Relaxed surfaces of HgSiS3 (Pnma)

Miller indices refer to the conventional cell with roughly a = 5.8 Å, b = 12.6 Å, c = 6.8 Å. A slab's termination, or an adsorbate's site, needn't be the most stable one. Unless it was free, the lattice is the bulk crystal's, which may come from another functional.

A (011) slab (16 Hg, 48 S and 16 Si atoms), relaxed in r2SCAN with the first 36 atoms held:
80
Lattice="11.5406 0 0 0 14.337 0 0 0 26.1286" pbc="T T F"
S 4.733 0.516 11.02
S 10.504 0.516 11.02
S 1.032 5.693 10.974
Si 4.633 5.685 10.96
S 6.802 5.693 10.974
Si 10.403 5.685 10.96
S 3.922 7.684 11.02
S 9.692 7.684 11.02
S 1.853 12.861 10.974
Si 4.022 12.854 10.96
S 7.624 12.861 10.974
Si 9.793 12.854 10.96
S 3.922 4.638 12.665
S 9.692 4.638 12.665
S 4.733 11.807 12.665
S 10.504 11.807 12.665
Hg 0 3.237 13.064
Hg 5.77 3.237 13.064
Hg 2.885 10.406 13.064
Hg 8.655 10.406 13.064
S 1.848 1.836 13.464
S 7.619 1.836 13.464
S 1.037 9.004 13.464
S 6.807 9.004 13.464
S 1.037 5.958 15.109
S 6.807 5.958 15.109
S 1.848 13.127 15.109
S 7.619 13.127 15.109
Si 1.137 0.789 15.168
S 4.739 0.781 15.154
Si 6.907 0.789 15.168
S 10.509 0.781 15.154
S 3.917 7.95 15.154
S 9.687 7.95 15.154
Si 1.748 7.957 15.168
Si 7.518 7.957 15.168
Hg 4.426 6.069 7.436
S 6.827 6.072 7.443
S 7.599 13.241 7.443
Hg 10 13.237 7.436
S 1.993 6.082 7.517
S 0.892 13.251 7.517
S 6.947 2.804 8.844
S 7.478 9.973 8.844
S 1.09 2.779 8.91
S 1.795 9.948 8.91
S 9.664 4.826 9.101
Si 7.48 4.852 9.089
S 4.762 11.995 9.101
Si 6.946 12.02 9.089
Si 1.882 4.737 9.171
Si 1.003 11.906 9.171
S 3.988 4.27 9.486
S 10.438 11.439 9.486
Hg 2.831 1.555 10.02
Hg 8.684 1.679 9.994
Hg 0.054 8.723 10.02
Hg 5.742 8.848 9.994
Hg 2.831 4.792 16.139
Hg 8.74 4.929 16.107
Hg 0.054 11.96 16.139
Hg 5.686 12.098 16.107
S 7.555 2.21 16.64
S 6.871 9.378 16.64
S 1.877 1.64 17.031
Si 4.059 1.628 17.041
Si 9.661 1.735 16.953
S 1.008 8.808 17.031
Si 10.366 8.797 17.041
Si 4.765 8.903 16.953
S 10.461 3.691 17.221
S 3.965 10.859 17.221
S 4.588 3.674 17.276
S 9.838 10.843 17.276
S 9.549 0.399 18.615
S 4.877 7.567 18.615
S 4.717 0.398 18.679
Hg 7.119 0.41 18.692
Hg 7.307 7.579 18.692
S 9.709 7.566 18.679

A (100) slab (8 Hg, 24 S and 8 Si atoms), relaxed in r2SCAN with the first 12 atoms held:
40
Lattice="6.8125 0 0 0 12.6151 0 0 0 26.5023" pbc="T T F"
Hg 3.406 0 11.809
Hg 3.406 6.308 11.809
S 0.314 7.73 12.845
S 4.078 9.461 12.84
S 0.314 11.192 12.845
Si 2.718 3.154 12.946
Si 6.125 9.461 13.557
S 3.72 1.423 13.657
S 0.672 3.154 13.662
S 3.72 4.885 13.657
Hg 0 0 14.694
Hg 0 6.308 14.694
S 0.38 7.739 7.215
S 0.38 11.184 7.215
S 4.073 9.461 7.366
Si 6.153 9.461 7.9
Hg 6.806 0.006 9.058
Hg 6.806 6.301 9.058
Si 3.859 9.461 9.492
S 2.899 7.569 9.864
S 2.899 11.354 9.864
S 5.932 9.461 10.052
S 2.408 3.154 10.812
S 6.107 1.4 10.857
S 6.107 4.907 10.857
Si 0.361 3.154 11.438
Si 3.768 9.461 15.064
S 2.701 7.708 15.646
S 2.701 11.215 15.646
S 5.814 9.461 15.69
S 2.525 3.154 16.45
S 6.305 1.262 16.638
S 6.305 5.046 16.638
Si 0.452 3.154 17.011
Hg 3.4 6.314 17.444
Hg 3.4 12.609 17.444
Si 2.747 3.154 18.602
S 0.667 3.154 19.137
S 3.787 1.431 19.288
S 3.787 4.877 19.288

A (011) slab (8 Hg, 24 S and 8 Si atoms), relaxed in r2SCAN with the first 12 atoms held:
40
Lattice="5.7703 0 0 0 14.337 0 0 0 25.7288" pbc="T T F"
S 4.733 0.516 11.02
S 1.032 5.693 10.974
Si 4.633 5.685 10.96
S 3.922 7.684 11.02
S 1.853 12.861 10.974
Si 4.022 12.854 10.96
S 3.922 4.638 12.665
S 4.733 11.807 12.665
Hg 0 3.237 13.064
Hg 2.885 10.406 13.064
S 1.848 1.836 13.464
S 1.037 9.004 13.464
Hg 4.618 6.45 7.343
Hg 4.038 13.618 7.343
S 1.576 6.2 7.478
S 1.309 13.369 7.478
S 1.139 2.82 8.843
S 1.746 9.989 8.843
Si 1.777 4.836 9.117
Si 1.108 12.005 9.117
S 3.938 4.512 9.286
S 4.718 11.68 9.286
Hg 2.873 1.648 10.021
Hg 0.012 8.816 10.021
S 4.694 1.31 15.07
S 3.962 8.479 15.07
Si 1.051 0.915 15.234
Si 1.834 8.083 15.234
S 1.395 6.023 15.306
S 1.49 13.192 15.306
Hg 3.128 5.207 16.769
Hg 5.527 12.376 16.769
S 1.81 1.946 16.972
S 1.075 9.114 16.972
Si 3.976 1.742 17.071
Si 4.679 8.911 17.071
S 4.586 3.626 17.836
S 4.069 10.795 17.836
S 4.616 0.219 18.317
S 4.039 7.388 18.317

A (001) slab (8 Hg, 24 S and 8 Si atoms), relaxed in r2SCAN:
40
Lattice="5.7703 0 0 0 12.6151 0 0 0 25.7345" pbc="T T F"
S 0.99 3.154 6.813
S 1.798 7.745 7.292
S 1.798 11.178 7.292
Si 4.989 3.154 7.677
Hg 0.035 0.038 7.769
Hg 0.035 6.269 7.769
S 3.925 1.43 8.151
S 3.925 4.878 8.151
Si 1.122 9.461 8.342
S 4.722 9.461 8.374
S 1.837 9.461 10.393
Si 4.004 9.461 10.412
S 1 1.413 10.888
S 1 4.894 10.888
Hg 2.861 6.314 11.164
Hg 2.861 12.608 11.164
S 4.709 7.741 11.442
S 4.709 11.182 11.442
S 3.89 3.154 11.825
Si 1.722 3.154 11.865
S 1.005 3.154 13.91
Si 4.608 3.154 13.87
S 1.824 7.741 14.293
S 1.824 11.182 14.293
Hg 5.746 6.314 14.571
Hg 5.746 12.608 14.571
S 3.885 1.413 14.847
S 3.885 4.894 14.847
Si 1.119 9.461 15.322
S 4.722 9.461 15.341
S 1.837 9.461 17.361
Si 4.007 9.461 17.393
S 1.04 1.43 17.583
S 1.04 4.878 17.583
Hg 2.921 0.038 17.965
Hg 2.921 6.269 17.965
Si 2.104 3.154 18.057
S 4.683 7.745 18.442
S 4.683 11.178 18.442
S 3.875 3.154 18.922

A (010) slab (8 Hg, 24 S and 8 Si atoms), relaxed in r2SCAN with the first 12 atoms held:
40
Lattice="6.8125 0 0 0 11.5406 0 0 0 26.7551" pbc="T T F"
S 0.314 1.848 11.955
S 3.092 4.733 11.955
S 0.314 7.619 11.955
S 3.092 10.504 11.955
Hg 0 0 13.378
Hg 3.406 2.885 13.378
Hg 0 5.77 13.378
Hg 3.406 8.655 13.378
S 3.72 1.037 14.8
S 6.498 3.922 14.8
S 3.72 6.807 14.8
S 6.498 9.692 14.8
S 0.037 1.85 8.341
S 3.367 3.789 8.315
Hg 2.968 1.288 8.36
Hg 0.497 4.29 8.387
S 0.404 6.734 8.375
S 3.006 10.427 8.38
S 4.166 7.7 9.986
Si 4.08 9.874 10.133
S 6.158 10.532 10.073
Si 6.164 1.122 10.228
Si 6.153 6.839 10.203
Si 4.063 3.824 10.323
S 5.997 4.696 10.736
S 4.153 1.724 10.815
S 0.746 1.161 15.94
S 2.591 9.729 16.019
Si 0.657 10.602 16.432
Si 2.758 1.763 16.527
Si 0.674 4.552 16.622
Si 2.746 7.586 16.552
S 2.752 3.894 16.682
S 0.76 6.726 16.769
S 3.443 1.035 18.414
Hg 6.374 1.597 18.395
S 6.413 3.999 18.376
S 3.811 7.692 18.38
Hg 3.904 10.136 18.368
S 6.773 10.637 18.441
